Relaxed structures: Pm-3m BaZrO3(100) on Fm-3m SnF3(100)

2 cells of BaZrO3(100) on 1 of SnF3(100), with [01-1] along [011]; the film is strained by +3.5% and +3.5% in the plane and −1.4% along its normal. The learned potential PET-MAD placed the film on the substrate, for up to three pairs of terminations. DFT then relaxed up to 6 Å on each side of the interface, with the rest of the substrate held and the rest of the film rigid, and the same atoms of each slab alone.

The interface (10 Ba, 30 F, 30 O, 10 Sn and 10 Zr atoms), relaxed in r2SCAN+rVV10:
90
Lattice="6.1395 0 0 0 6.1395 0 0 0 53.76" pbc="T T F"
F 6.086 0.199 7.223
F 1.417 4.397 8.843
Sn 3.082 2.627 8.906
F 4.707 4.386 8.879
Sn 6.131 5.793 9.052
F 1.4 1.028 9.514
F 4.718 1.019 9.552
F 3.069 3.047 11.048
F 0.011 5.295 10.974
Sn 0 0 13.078
F 1.667 1.667 13.078
F 4.472 1.667 13.078
Sn 3.07 3.07 13.078
F 1.667 4.472 13.078
F 4.472 4.472 13.078
F 3.07 3.07 15.061
F 0 0 15.436
Sn 0 0 17.419
F 1.402 1.402 17.419
F 4.737 1.402 17.419
Sn 3.07 3.07 17.419
F 1.402 4.737 17.419
F 4.737 4.737 17.419
F 0 0 19.402
F 3.07 3.07 19.777
Sn 0 0 21.76
F 1.667 1.667 21.76
F 4.472 1.667 21.76
Sn 3.07 3.07 21.76
F 1.667 4.472 21.76
F 4.472 4.472 21.76
F 3.097 3.067 23.741
F 5.806 0.662 24.072
F 1.667 5.42 24.764
F 0.834 2.674 25.227
Sn 0.582 0.683 25.819
Sn 2.61 3.76 25.788
F 2.669 1.306 25.954
F 5.651 4.987 26.104
F 5.044 1.49 26.531
O 1.225 0.118 27.663
O 1.414 3.153 27.899
Zr 3.242 1.273 28.023
Zr 5.903 4.287 28.069
O 4.348 5.861 28.414
O 4.477 2.903 28.505
Ba 0.008 1.264 30.025
O 2.694 1.312 29.988
O 0.14 4.608 30.025
Ba 2.868 4.364 30.072
O 4.485 2.909 32.014
Zr 2.953 1.319 32.074
O 1.398 2.893 32.127
Zr 6.026 4.402 32.086
O 4.485 5.977 32.059
O 1.43 5.973 32.192
O 2.955 1.364 34.132
Ba 6.025 1.364 34.132
Ba 2.955 4.434 34.132
O 6.025 4.434 34.132
Zr 2.955 1.364 36.2
O 1.42 2.899 36.2
O 4.49 2.899 36.2
Zr 6.025 4.434 36.2
O 1.42 5.968 36.2
O 4.49 5.968 36.2
O 2.955 1.364 38.269
Ba 6.025 1.364 38.269
Ba 2.955 4.434 38.269
O 6.025 4.434 38.269
Zr 2.955 1.364 40.337
O 1.42 2.899 40.337
O 4.49 2.899 40.337
Zr 6.025 4.434 40.337
O 1.42 5.968 40.337
O 4.49 5.968 40.337
O 2.95 1.358 42.388
Ba 6.034 1.368 42.352
Ba 2.964 4.438 42.352
O 6.019 4.428 42.388
Zr 2.965 1.369 44.525
O 1.42 2.898 44.489
O 4.49 2.896 44.49
Zr 6.035 4.439 44.525
O 1.42 5.965 44.49
O 4.489 5.968 44.489
Ba 6.048 1.377 46.308
Ba 2.979 4.447 46.308
O 2.933 1.347 46.523
O 6.003 4.416 46.523

The strained slab of Pm-3m BaZrO3(100) alone (10 Ba, 30 O and 10 Zr atoms), relaxed in r2SCAN+rVV10:
50
Lattice="6.1395 0 0 0 6.1395 0 0 0 32" pbc="T T F"
Zr 2.958 1.444 6.78
O 1.446 2.867 6.768
O 4.473 2.868 6.767
Zr 6.028 4.514 6.78
O 1.403 5.937 6.767
O 4.516 5.937 6.768
Ba 6.026 1.414 8.617
Ba 2.955 4.484 8.617
O 2.961 1.347 8.719
O 6.03 4.416 8.719
Zr 2.956 1.397 10.813
O 1.428 2.902 10.807
O 4.491 2.903 10.807
Zr 6.026 4.467 10.813
O 1.421 5.973 10.807
O 4.498 5.972 10.807
O 2.958 1.375 12.851
Ba 6.028 1.375 12.851
Ba 2.958 4.445 12.851
O 6.028 4.445 12.851
Zr 2.958 1.375 14.92
O 1.423 2.91 14.92
O 4.493 2.91 14.92
Zr 6.028 4.445 14.92
O 1.423 5.979 14.92
O 4.493 5.979 14.92
O 2.958 1.375 16.988
Ba 6.028 1.375 16.988
Ba 2.958 4.445 16.988
O 6.028 4.445 16.988
Zr 2.958 1.375 19.056
O 1.423 2.91 19.056
O 4.493 2.91 19.056
Zr 6.028 4.445 19.056
O 1.423 5.979 19.056
O 4.493 5.979 19.056
O 2.953 1.369 21.107
Ba 6.037 1.379 21.071
Ba 2.967 4.449 21.071
O 6.022 4.439 21.107
Zr 2.968 1.381 23.244
O 1.423 2.909 23.208
O 4.493 2.907 23.209
Zr 6.038 4.45 23.244
O 1.423 5.977 23.209
O 4.492 5.979 23.208
Ba 6.051 1.389 25.027
Ba 2.982 4.458 25.027
O 2.936 1.358 25.242
O 6.006 4.428 25.242
